Relaxed crystal structures

LaGd3 (P63/mmc), relaxed in r2SCAN+rVV10:
{"group": "P6_3/mmc", "cell": {"a": 7.351, "c": 5.914}, "sites": [["La", "2c", "1/3", "2/3", 0.25], ["Gd", "6h", 0.8374, 0.6748, 0.25]]}

Zn3Al (P63/mmc), relaxed in r2SCAN+rVV10:
{"group": "P6_3/mmc", "cell": {"a": 5.288, "c": 4.914}, "sites": [["Al", "2c", "1/3", "2/3", 0.25], ["Zn", "6h", 0.8337, 0.6674, 0.25]]}

HgCd3 (P63/mmc), relaxed in r2SCAN+rVV10:
{"group": "P6_3/mmc", "cell": {"a": 5.936, "c": 5.669}, "sites": [["Hg", "2c", "1/3", "2/3", 0.25], ["Cd", "6h", 0.8331, 0.6662, 0.25]]}

HgZn3 (P63/mmc), relaxed in r2SCAN+rVV10:
{"group": "P6_3/mmc", "cell": {"a": 5.334, "c": 5.451}, "sites": [["Hg", "2c", "1/3", "2/3", 0.25], ["Zn", "6h", 0.8341, 0.6682, 0.25]]}

HgZn3 (P63/mmc), relaxed in r2SCAN:
{"group": "P6_3/mmc", "cell": {"a": 5.35, "c": 5.562}, "sites": [["Hg", "2c", "1/3", "2/3", 0.25], ["Zn", "6h", 0.8338, 0.6676, 0.25]]}

Cd3Zn (P63/mmc), relaxed in r2SCAN+rVV10:
{"group": "P6_3/mmc", "cell": {"a": 5.742, "c": 5.545}, "sites": [["Zn", "2c", "1/3", "2/3", 0.25], ["Cd", "6h", 0.8324, 0.6648, 0.25]]}

MgZn3 (P63/mmc), relaxed in r2SCAN+rVV10:
{"group": "P6_3/mmc", "cell": {"a": 5.706, "c": 4.358}, "sites": [["Mg", "2c", "1/3", "2/3", 0.25], ["Zn", "6h", 0.84, 0.68, 0.25]]}

MgCd3 (P63/mmc), relaxed in r2SCAN+rVV10:
{"group": "P6_3/mmc", "cell": {"a": 6.262, "c": 4.855}, "sites": [["Mg", "2c", "1/3", "2/3", 0.25], ["Cd", "6h", 0.8331, 0.6662, 0.25]]}

CuCd3 (P63/mmc), relaxed in r2SCAN+rVV10:
{"group": "P6_3/mmc", "cell": {"a": 5.982, "c": 4.631}, "sites": [["Cu", "2c", "1/3", "2/3", 0.25], ["Cd", "6h", 0.8278, 0.6556, 0.25]]}

BeZn3 (P63/mmc), relaxed in r2SCAN+rVV10:
{"group": "P6_3/mmc", "cell": {"a": 5.141, "c": 4.37}, "sites": [["Be", "2c", "1/3", "2/3", 0.25], ["Zn", "6h", 0.8309, 0.6618, 0.25]]}

CdZn3 (P63/mmc), relaxed in r2SCAN+rVV10:
{"group": "P6_3/mmc", "cell": {"a": 5.345, "c": 5.311}, "sites": [["Cd", "2c", "1/3", "2/3", 0.25], ["Zn", "6h", 0.8351, 0.6702, 0.25]]}

Cd (P63/mmc), relaxed in r2SCAN+rVV10:
{"group": "P6_3/mmc", "cell": {"a": 2.971, "c": 5.547}, "sites": [["Cd", "2c", "1/3", "2/3", 0.25]]}
